Relaxed structures: P6/mmm NbAu2(10-11) on Pmc21 AlGaN2(010) [wurtzite (10-10)]

4 cells of NbAu2(10-11) on 6 of AlGaN2(010), with [1-210] along [100]; the film is strained by +4.5% and +1.3% in the plane and −2.8% along its normal. The learned potential PET-MAD placed the film on the substrate, for up to three pairs of terminations. DFT then relaxed up to 6 Å on each side of the interface, with the rest of the substrate held and the rest of the film rigid, and the same atoms of each slab alone.

The interface (48 Al, 48 Au, 48 Ga, 96 N and 24 Nb atoms), relaxed in r2SCAN+rVV10:
264
Lattice="9.4244 0 0 0 10.1755 0 0 0 48" pbc="T T F"
N 0 1.965 7.374
N 3.142 1.965 7.374
N 6.283 1.965 7.374
N 0 7.053 7.374
N 3.142 7.053 7.374
N 6.283 7.053 7.374
Ga 0 0.17 7.588
Ga 3.141 0.17 7.588
Ga 6.282 0.17 7.588
Ga 0 5.258 7.588
Ga 3.141 5.258 7.588
Ga 6.282 5.258 7.588
Al 1.572 2.531 8.136
Al 4.713 2.531 8.136
Al 7.855 2.531 8.136
Al 1.572 7.619 8.136
Al 4.713 7.619 8.136
Al 7.855 7.619 8.136
N 1.571 4.422 8.243
N 4.713 4.422 8.243
N 7.854 4.422 8.243
N 1.571 9.51 8.243
N 4.713 9.51 8.243
N 7.854 9.51 8.243
N 1.57 1.895 9.978
N 4.712 1.895 9.978
N 7.853 1.895 9.978
N 1.57 6.983 9.978
N 4.712 6.983 9.978
N 7.853 6.983 9.978
Al 1.571 0.012 10.062
Al 4.712 0.012 10.062
Al 7.854 0.012 10.062
Al 1.571 5.1 10.062
Al 4.712 5.1 10.062
Al 7.854 5.1 10.062
Ga 0 2.53 10.906
Ga 3.141 2.53 10.906
Ga 6.282 2.53 10.906
N 0 4.499 10.887
N 3.141 4.499 10.887
N 6.282 4.499 10.887
Ga 0 7.618 10.906
Ga 3.141 7.618 10.906
Ga 6.282 7.618 10.906
N 0 9.587 10.887
N 3.141 9.587 10.887
N 6.282 9.587 10.887
Ga 0 0.002 12.745
Ga 3.141 0.002 12.745
Ga 6.283 0.002 12.745
Ga 0 5.09 12.745
Ga 3.141 5.09 12.745
Ga 6.283 5.09 12.745
N 0 1.963 12.774
N 3.141 1.963 12.774
N 6.283 1.963 12.774
N 0 7.051 12.774
N 3.141 7.051 12.774
N 6.283 7.051 12.774
Al 1.571 2.544 13.646
Al 4.712 2.544 13.646
Al 7.854 2.544 13.646
Al 1.571 7.632 13.646
Al 4.712 7.632 13.646
Al 7.854 7.632 13.646
N 1.571 4.433 13.684
N 4.712 4.433 13.684
N 7.854 4.433 13.684
N 1.571 9.52 13.684
N 4.712 9.52 13.684
N 7.854 9.52 13.684
Al 1.571 0 15.449
Al 4.712 0 15.449
Al 7.854 0 15.449
N 1.571 1.889 15.412
N 4.712 1.889 15.412
N 7.854 1.889 15.412
Al 1.571 5.088 15.449
Al 4.712 5.088 15.449
Al 7.854 5.088 15.449
N 1.571 6.976 15.412
N 4.712 6.976 15.412
N 7.854 6.976 15.412
N 0 4.507 16.321
N 3.141 4.507 16.321
N 6.283 4.507 16.321
N 0 9.595 16.321
N 3.141 9.595 16.321
N 6.283 9.595 16.321
Ga 0 2.546 16.35
Ga 3.141 2.546 16.35
Ga 6.283 2.546 16.35
Ga 0 7.634 16.35
Ga 3.141 7.634 16.35
Ga 6.283 7.634 16.35
Ga 0 0.002 18.18
Ga 3.141 0.002 18.18
Ga 6.283 0.002 18.18
N 0 1.963 18.21
N 3.141 1.963 18.21
N 6.283 1.963 18.21
Ga 0 5.09 18.18
Ga 3.141 5.09 18.18
Ga 6.283 5.09 18.18
N 0 7.051 18.21
N 3.141 7.051 18.21
N 6.283 7.051 18.21
Al 1.571 2.544 19.082
Al 4.712 2.544 19.082
Al 7.854 2.544 19.082
N 1.571 4.433 19.119
N 4.712 4.433 19.119
N 7.854 4.433 19.119
Al 1.571 7.632 19.082
Al 4.712 7.632 19.082
Al 7.854 7.632 19.082
N 1.571 9.52 19.119
N 4.712 9.52 19.119
N 7.854 9.52 19.119
N 1.571 1.889 20.847
N 4.712 1.889 20.847
N 7.854 1.889 20.847
N 1.571 6.976 20.847
N 4.712 6.976 20.847
N 7.854 6.976 20.847
Al 1.571 0 20.884
Al 4.712 0 20.884
Al 7.854 0 20.884
Al 1.571 5.088 20.884
Al 4.712 5.088 20.884
Al 7.854 5.088 20.884
Ga 0 2.546 21.785
Ga 3.141 2.546 21.785
Ga 6.283 2.546 21.785
N 0 4.507 21.756
N 3.141 4.507 21.756
N 6.283 4.507 21.756
Ga 0 7.634 21.785
Ga 3.141 7.634 21.785
Ga 6.283 7.634 21.785
N 0 9.595 21.756
N 3.141 9.595 21.756
N 6.283 9.595 21.756
N 3.142 1.957 23.629
N 6.283 1.956 23.627
N 9.423 1.957 23.629
Ga 0.007 5.088 23.62
Ga 3.134 5.088 23.621
Ga 6.282 5.086 23.621
N 0.003 7.045 23.626
N 3.137 7.045 23.626
N 6.282 7.05 23.638
Ga 3.15 10.174 23.618
Ga 6.283 10.174 23.639
Ga 9.415 10.174 23.617
Al 4.716 2.535 24.498
Al 7.85 2.535 24.498
Al 1.57 2.556 24.475
N 4.7 4.427 24.544
N 7.865 4.426 24.543
Al 1.57 7.615 24.504
Al 4.7 7.64 24.489
Al 7.864 7.64 24.488
N 1.57 9.507 24.524
N 1.57 4.436 24.587
N 4.71 9.524 24.591
N 7.855 9.525 24.591
N 1.569 1.889 26.219
N 4.732 1.858 26.248
N 7.833 1.856 26.249
N 4.673 6.977 26.233
N 7.891 6.977 26.232
Al 1.57 0.008 26.274
Al 4.707 5.091 26.319
Al 7.858 5.092 26.316
N 1.571 6.926 26.259
Al 1.569 5.036 26.411
Al 4.687 10.146 26.408
Al 7.877 10.144 26.409
N 6.284 4.54 27.121
Ga 6.282 7.569 27.134
Ga 0.01 2.512 27.167
Ga 3.131 2.511 27.164
Ga 6.283 2.594 27.218
Ga 0.001 7.633 27.234
Ga 3.138 7.636 27.236
N 0.086 9.586 27.243
N 3.054 9.589 27.241
N 3.188 4.446 27.274
N 9.375 4.448 27.273
N 6.281 9.504 27.301
Au 6.27 6.005 29.038
Au 3.869 1.129 29.129
Au 8.656 1.144 29.132
Au 1.557 6.454 29.111
Nb 1.55 9.498 29.212
Nb 3.832 4.371 29.373
Nb 8.702 4.37 29.369
Nb 6.268 9.505 29.424
Au 1.555 2.401 29.625
Au 6.26 2.346 29.681
Au 4.011 7.433 29.668
Au 8.527 7.434 29.665
Au 1.554 4.629 31.117
Au 6.265 4.537 31.244
Au 3.938 9.643 31.204
Au 8.595 9.646 31.2
Nb 3.881 2.623 31.516
Nb 8.65 2.629 31.52
Nb 6.268 7.634 31.469
Nb 1.552 7.854 31.48
Au 1.554 0.637 31.855
Au 6.267 0.673 31.941
Au 3.905 5.728 31.91
Au 8.626 5.727 31.908
Au 1.554 2.922 33.321
Au 6.266 2.915 33.397
Au 3.907 7.992 33.364
Au 8.624 7.992 33.362
Nb 3.896 0.85 33.786
Nb 8.635 0.849 33.786
Nb 1.553 5.957 33.762
Nb 6.266 5.95 33.794
Au 3.91 4.039 34.093
Au 8.622 4.039 34.093
Au 1.554 9.127 34.093
Au 6.266 9.127 34.093
Au 1.554 1.26 35.555
Au 6.266 1.26 35.555
Au 3.91 6.348 35.555
Au 8.622 6.348 35.555
Nb 1.553 4.392 35.923
Nb 6.266 4.392 35.923
Nb 3.909 9.48 35.923
Nb 8.622 9.48 35.923
Au 3.91 2.383 36.275
Au 8.622 2.383 36.275
Au 1.554 7.471 36.275
Au 6.266 7.471 36.275
Au 3.911 4.615 37.781
Au 8.623 4.615 37.781
Au 1.555 9.703 37.781
Au 6.267 9.703 37.781
Nb 1.552 2.675 38.151
Nb 6.264 2.675 38.151
Nb 3.908 7.763 38.151
Nb 8.62 7.763 38.151
Au 3.911 0.703 38.467
Au 8.623 0.703 38.467
Au 1.555 5.79 38.467
Au 6.267 5.79 38.467
Nb 1.552 1.089 40.121
Nb 6.264 1.089 40.121
Au 3.905 2.839 40.13
Au 8.618 2.839 40.13
Nb 3.908 6.177 40.121
Nb 8.62 6.177 40.121
Au 1.549 7.926 40.13
Au 6.261 7.926 40.13
Au 1.549 4.127 40.653
Au 6.261 4.127 40.653
Au 3.905 9.215 40.653
Au 8.617 9.215 40.653

The strained slab of P6/mmm NbAu2(10-11) alone (48 Au and 24 Nb atoms), relaxed in r2SCAN+rVV10:
72
Lattice="9.4244 0 0 0 10.1755 0 0 0 25.6" pbc="T T F"
Au 3.904 1.143 7.012
Au 8.616 1.143 7.012
Au 1.548 6.231 7.012
Au 6.26 6.231 7.012
Au 1.548 2.436 7.508
Au 6.261 2.436 7.508
Nb 3.905 4.081 7.514
Nb 8.617 4.081 7.514
Au 3.904 7.524 7.508
Au 8.617 7.524 7.508
Nb 1.549 9.168 7.514
Nb 6.261 9.168 7.514
Au 1.549 4.558 9.172
Au 6.261 4.558 9.172
Au 3.905 9.645 9.172
Au 8.617 9.645 9.172
Nb 3.905 2.582 9.488
Nb 8.618 2.582 9.488
Nb 1.549 7.67 9.488
Nb 6.261 7.67 9.488
Au 1.549 0.656 9.821
Au 6.261 0.656 9.821
Au 3.905 5.743 9.821
Au 8.617 5.743 9.821
Au 1.55 2.876 11.345
Au 6.262 2.876 11.345
Au 3.906 7.963 11.345
Au 8.618 7.963 11.345
Nb 3.906 0.825 11.76
Nb 8.618 0.825 11.76
Nb 1.55 5.913 11.76
Nb 6.262 5.913 11.76
Au 3.906 4.008 12.064
Au 8.619 4.008 12.064
Au 1.55 9.096 12.064
Au 6.262 9.096 12.064
Au 1.55 1.229 13.527
Au 6.262 1.229 13.527
Au 3.906 6.317 13.527
Au 8.618 6.317 13.527
Nb 1.55 4.361 13.894
Nb 6.262 4.361 13.894
Nb 3.906 9.449 13.894
Nb 8.618 9.449 13.894
Au 3.906 2.352 14.246
Au 8.618 2.352 14.246
Au 1.55 7.44 14.246
Au 6.262 7.44 14.246
Au 3.908 4.585 15.753
Au 8.62 4.585 15.753
Au 1.552 9.672 15.753
Au 6.264 9.672 15.753
Nb 1.549 2.644 16.123
Nb 6.261 2.644 16.123
Nb 3.905 7.732 16.123
Nb 8.617 7.732 16.123
Au 3.908 0.672 16.439
Au 8.62 0.672 16.439
Au 1.552 5.76 16.439
Au 6.264 5.76 16.439
Nb 1.549 1.058 18.093
Nb 6.261 1.058 18.093
Au 3.902 2.808 18.101
Au 8.614 2.808 18.101
Nb 3.905 6.146 18.093
Nb 8.617 6.146 18.093
Au 1.546 7.895 18.101
Au 6.258 7.895 18.101
Au 1.546 4.096 18.625
Au 6.258 4.096 18.625
Au 3.902 9.184 18.625
Au 8.614 9.184 18.625
